Relaxed surfaces of BiP23As8Ga32 (P-42m)

Miller indices refer to the conventional cell with roughly a = 11.0 Å, c = 11.0 Å. A slab's termination, or an adsorbate's site, needn't be the most stable one. Unless it was free, the lattice is the bulk crystal's, which may come from another functional.

A (110) slab (16 As, 2 Bi, 64 Ga and 46 P atoms), relaxed in r2SCAN with the first 64 atoms held:
128
Lattice="11.0602 0 0 0 15.6422 0 0 0 28.2066" pbc="T T F"
Ga 1.55 0 11.044
Ga 6.928 0 11.232
P 2.81 1.984 11.17
P 8.251 1.986 11.171
Ga 1.405 3.912 11.163
Ga 6.915 3.928 11.153
P 2.766 5.867 11.203
P 8.294 5.869 11.201
Ga 6.937 7.821 11.233
P 2.766 9.776 11.203
P 8.294 9.773 11.201
Ga 1.405 11.73 11.163
Ga 6.915 11.714 11.153
P 2.81 13.658 11.17
P 8.251 13.657 11.171
Ga 1.405 7.821 11.26
Bi 0 0 13.156
P 5.53 0 13.156
Ga 4.132 1.924 13.156
Ga 9.51 2.111 13.156
As 5.531 3.916 13.156
As 0 3.963 13.156
Ga 4.123 5.898 13.156
Ga 9.655 5.926 13.156
P 0 7.821 13.156
P 5.53 7.821 13.156
Ga 4.123 9.744 13.156
Ga 9.655 9.717 13.156
As 0 11.679 13.156
As 5.531 11.726 13.156
Ga 9.51 13.531 13.156
Ga 4.132 13.718 13.156
Ga 6.928 0 15.079
P 2.81 1.984 15.141
P 8.251 1.986 15.14
Ga 1.405 3.912 15.148
P 2.766 5.867 15.108
P 8.294 5.869 15.11
Ga 1.405 7.821 15.051
Ga 6.937 7.821 15.078
P 2.766 9.776 15.108
P 8.294 9.773 15.11
Ga 1.405 11.73 15.148
P 2.81 13.658 15.141
P 8.251 13.657 15.14
Ga 6.915 3.928 15.158
Ga 6.915 11.714 15.158
Ga 1.55 0 15.267
Ga 4.145 5.818 17.048
As 0 7.821 17.014
Ga 4.145 9.824 17.048
As 0 0 17.119
As 5.529 0 17.072
Ga 4.145 2.003 17.084
Ga 9.655 1.992 17.067
P 0 3.911 17.066
P 5.53 3.911 17.066
Ga 9.655 5.829 17.065
As 5.529 7.821 17.06
Ga 9.655 9.813 17.065
P 0 11.732 17.066
P 5.53 11.732 17.066
Ga 4.145 13.639 17.084
Ga 9.655 13.65 17.067
P 2.912 1.999 7.144
P 2.887 5.842 7.149
P 8.454 5.844 7.149
P 2.887 9.801 7.149
P 8.454 9.798 7.149
P 2.912 13.643 7.144
P 8.432 1.992 7.152
P 8.432 13.65 7.152
Ga 1.828 0 7.645
Ga 7.354 0 7.705
Ga 1.724 3.911 7.732
Ga 7.271 3.927 7.727
Ga 1.801 7.821 7.708
Ga 7.357 7.821 7.703
Ga 1.724 11.731 7.732
Ga 7.271 11.715 7.727
As 5.502 0 9.233
As 11.036 0 9.155
Ga 4.131 2.025 9.182
Ga 9.632 2.002 9.202
P 5.504 3.945 9.24
Ga 4.088 5.839 9.197
Ga 9.631 5.831 9.212
As 5.505 7.821 9.237
Ga 4.088 9.804 9.197
Ga 9.631 9.811 9.212
P 5.504 11.698 9.24
Ga 4.131 13.617 9.182
Ga 9.632 13.64 9.202
P 11.028 3.914 9.266
As 11.036 7.821 9.265
P 11.028 11.729 9.266
P 2.73 1.963 19
P 8.256 1.961 18.991
Ga 6.882 3.913 19.049
P 2.731 5.849 18.963
P 8.264 5.846 18.989
P 2.731 9.793 18.963
P 8.264 9.796 18.989
Ga 6.882 11.729 19.049
P 2.73 13.679 19
P 8.256 13.681 18.991
Ga 6.917 0 19.099
Ga 1.35 3.906 19.057
Ga 1.397 7.821 19.061
Ga 6.927 7.821 19.102
Ga 1.35 11.736 19.057
Ga 1.382 0 19.153
Ga 4.505 1.939 20.507
Ga 10.027 1.892 20.495
Ga 4.496 5.885 20.481
Ga 4.496 9.757 20.481
Ga 4.505 13.703 20.507
Ga 10.027 13.75 20.495
Ga 9.943 5.752 20.599
Ga 9.943 9.89 20.599
P 5.635 0 21.101
P 5.622 7.821 21.089
P 0.095 0 21.154
As 0.154 3.826 21.223
As 5.682 3.918 21.217
As 5.682 11.724 21.217
As 0.154 11.816 21.223
Bi 0.225 7.821 21.59

A (110) slab (16 As, 2 Bi, 64 Ga and 46 P atoms), relaxed in r2SCAN with the first 64 atoms held:
128
Lattice="11.0602 0 0 0 15.6422 0 0 0 28.3554" pbc="T T F"
Bi 0 0 11.193
P 5.53 0 11.193
Ga 4.132 1.924 11.193
Ga 9.51 2.111 11.193
As 5.531 3.916 11.193
As 0 3.963 11.193
Ga 4.123 5.898 11.193
Ga 9.655 5.926 11.193
P 0 7.821 11.193
P 5.53 7.821 11.193
Ga 4.123 9.744 11.193
Ga 9.655 9.717 11.193
As 0 11.679 11.193
As 5.531 11.726 11.193
Ga 9.51 13.531 11.193
Ga 4.132 13.718 11.193
Ga 6.928 0 13.117
P 2.766 5.867 13.145
P 8.294 5.869 13.148
Ga 1.405 7.821 13.089
Ga 6.937 7.821 13.116
P 2.766 9.776 13.145
P 8.294 9.773 13.148
P 2.81 1.984 13.179
P 8.251 1.986 13.177
Ga 1.405 3.912 13.185
Ga 6.915 3.928 13.196
Ga 1.405 11.73 13.185
Ga 6.915 11.714 13.196
P 2.81 13.658 13.179
P 8.251 13.657 13.177
Ga 1.55 0 13.304
As 5.529 0 15.109
Ga 4.145 2.003 15.121
Ga 9.655 1.992 15.105
P 0 3.911 15.104
P 5.53 3.911 15.104
Ga 4.145 5.818 15.086
Ga 9.655 5.829 15.102
As 0 7.821 15.051
As 5.529 7.821 15.098
Ga 4.145 9.824 15.086
Ga 9.655 9.813 15.102
P 0 11.732 15.104
P 5.53 11.732 15.104
Ga 4.145 13.639 15.121
Ga 9.655 13.65 15.105
As 0 0 15.156
Ga 1.55 7.821 16.903
Ga 1.405 3.909 17.022
Ga 6.915 3.893 17.011
P 2.81 5.837 17.029
P 8.251 5.836 17.03
P 2.81 9.805 17.029
P 8.251 9.807 17.03
Ga 1.405 11.733 17.022
Ga 6.915 11.749 17.011
Ga 1.405 0 17.119
Ga 6.937 0 17.091
P 2.766 1.955 17.062
P 8.294 1.952 17.06
Ga 6.928 7.821 17.09
P 2.766 13.688 17.062
P 8.294 13.69 17.06
As 0.088 0 6.898
As 5.708 0 7.015
As 0.149 7.821 7.027
As 5.675 7.821 7.024
P 5.644 3.959 7.097
P 5.644 11.683 7.097
P 0.094 3.909 7.162
P 0.094 11.733 7.162
Ga 4.553 2.01 7.708
Ga 10.023 1.968 7.747
Ga 4.481 5.857 7.734
Ga 4.481 9.785 7.734
Ga 4.553 13.632 7.708
Ga 10.023 13.674 7.747
Ga 10.028 5.85 7.755
Ga 10.028 9.792 7.755
Ga 1.477 0 8.951
Ga 1.392 3.906 9.149
Ga 6.885 3.942 9.12
Ga 1.392 11.736 9.149
Ga 6.885 11.7 9.12
Ga 6.876 0 9.201
P 2.782 1.966 9.213
P 8.211 1.982 9.228
Ga 1.345 7.821 9.197
Ga 6.873 7.821 9.194
P 2.782 13.677 9.213
P 8.211 13.66 9.228
P 2.726 5.876 9.264
P 8.254 5.884 9.265
P 2.726 9.766 9.264
P 8.254 9.758 9.265
P 5.492 0 18.989
P 11.027 0 19.019
As 5.497 3.889 18.99
As 11.04 3.875 19.037
Ga 4.122 5.893 19.038
P 5.496 7.821 18.982
Ga 4.122 9.75 19.038
As 5.497 11.753 18.99
As 11.04 11.767 19.037
Ga 4.088 1.907 19.053
Ga 9.629 1.898 19.063
Ga 9.463 5.728 19.084
Bi 0.003 7.821 19.103
Ga 9.463 9.915 19.084
Ga 4.088 13.735 19.053
Ga 9.629 13.744 19.063
Ga 1.719 0 20.54
Ga 7.246 0 20.524
Ga 1.838 3.915 20.586
Ga 7.271 3.879 20.597
Ga 7.219 7.821 20.552
Ga 1.838 11.728 20.586
Ga 7.271 11.763 20.597
Ga 2.006 7.821 20.798
P 2.909 1.914 21.113
P 8.416 1.92 21.11
P 2.909 13.728 21.113
P 8.416 13.722 21.11
P 3.086 5.803 21.177
P 8.331 5.853 21.168
P 3.086 9.839 21.177
P 8.331 9.789 21.168

A (101) slab (16 As, 2 Bi, 64 Ga and 46 P atoms), relaxed in r2SCAN with the first 63 atoms held:
128
Lattice="11.0607 0 0 0 15.6419 0 0 0 28.2181" pbc="T T F"
Ga 4.19 1.969 11.135
Ga 9.703 1.958 11.146
P 0.001 15.64 11.12
P 5.532 0 11.178
P 0 3.91 11.181
P 5.53 3.91 11.181
Ga 4.19 5.851 11.227
Ga 9.703 5.862 11.216
P 0.001 7.822 11.242
P 5.532 7.82 11.184
Ga 4.194 9.789 11.164
Ga 9.7 9.781 11.154
P 0 11.731 11.181
P 5.53 11.731 11.181
Ga 4.194 13.673 11.197
Ga 9.7 13.681 11.207
Ga 1.493 15.601 12.94
As 2.802 1.981 13.11
As 8.258 1.981 13.11
Ga 1.357 3.945 13.133
Ga 6.871 3.956 13.122
P 2.768 5.865 13.138
P 8.293 5.867 13.136
Ga 6.89 7.787 13.135
As 2.769 9.772 13.138
As 8.292 9.773 13.139
Ga 6.867 11.747 13.123
Ga 1.36 11.757 13.131
P 2.807 13.655 13.104
P 8.254 13.654 13.105
Ga 6.886 15.607 13.138
Ga 1.362 7.786 13.167
Bi 0 -0.001 15.091
P 5.53 -0.001 15.091
Ga 4.175 1.953 15.125
Ga 9.568 2.151 15.132
P 5.529 3.912 15.09
P -0.001 3.971 15.093
Ga 4.171 5.864 15.058
Ga 9.699 5.896 15.057
P 0 7.82 15.091
P 5.53 7.82 15.091
Ga 9.699 9.744 15.126
Ga 4.171 9.776 15.125
P -0.001 11.67 15.089
P 5.529 11.728 15.092
Ga 9.568 13.49 15.051
Ga 4.175 13.688 15.057
Ga 6.886 0.033 17.045
As 2.769 5.868 17.044
As 8.292 5.867 17.043
Ga 1.362 7.854 17.016
Ga 6.89 7.854 17.047
P 2.768 9.776 17.045
P 8.293 9.774 17.047
Ga 1.357 11.696 17.05
P 2.807 1.985 17.079
P 8.254 1.987 17.077
Ga 1.36 3.883 17.052
Ga 6.867 3.893 17.06
Ga 6.871 11.685 17.061
As 2.802 13.659 17.073
As 8.258 13.66 17.073
Bi 0.266 7.86 6.657
P 0.127 0.028 7.077
P 5.668 0.032 7.137
P 0.14 3.778 7.134
P 5.654 7.852 7.147
P 5.666 11.69 7.149
P 0.134 11.777 7.14
P 5.667 3.886 7.15
Ga 10.044 5.719 7.586
Ga 9.932 9.906 7.635
Ga 10.011 1.899 7.729
Ga 4.495 1.958 7.722
Ga 4.577 5.866 7.713
Ga 4.483 9.774 7.745
Ga 4.59 13.684 7.688
Ga 10.111 13.729 7.693
Ga 1.328 0.039 9.129
Ga 6.86 0.039 9.192
P 2.733 1.951 9.244
Ga 1.329 3.862 9.188
Ga 6.869 3.879 9.2
As 2.732 5.861 9.25
As 8.285 5.86 9.223
Ga 1.331 7.864 9.236
Ga 6.874 7.858 9.185
Ga 1.331 11.697 9.19
Ga 6.865 11.688 9.2
As 2.74 13.688 9.217
As 8.264 13.69 9.222
P 8.256 1.95 9.253
P 2.731 9.781 9.278
P 8.266 9.784 9.257
Ga 1.488 0.043 17.239
P 11.028 7.832 18.95
P 5.495 0.011 18.98
P 5.503 3.934 19.003
P 11.028 3.904 18.978
P 5.497 7.833 18.982
Ga 9.65 9.772 19.035
P 5.503 11.69 19.003
P 11.027 11.719 18.978
P 11.03 0.014 19.069
Ga 4.15 1.985 19.065
Ga 9.65 1.965 19.053
Ga 4.146 5.879 19.094
Ga 9.687 5.871 19.074
Ga 4.109 9.766 19.051
Ga 4.184 13.659 19.101
Ga 9.691 13.682 19.09
Ga 1.739 3.929 20.494
Ga 7.283 3.946 20.499
Ga 1.719 7.804 20.481
Ga 7.276 7.805 20.489
Ga 1.739 11.748 20.492
Ga 7.284 11.733 20.498
Ga 7.27 15.624 20.488
Ga 1.748 15.624 20.553
P 2.853 5.875 21.087
P 8.421 5.878 21.087
P 2.881 13.675 21.092
P 8.397 13.683 21.085
As 2.934 1.969 21.224
As 8.444 1.96 21.217
As 2.903 9.767 21.215
As 8.472 9.766 21.215
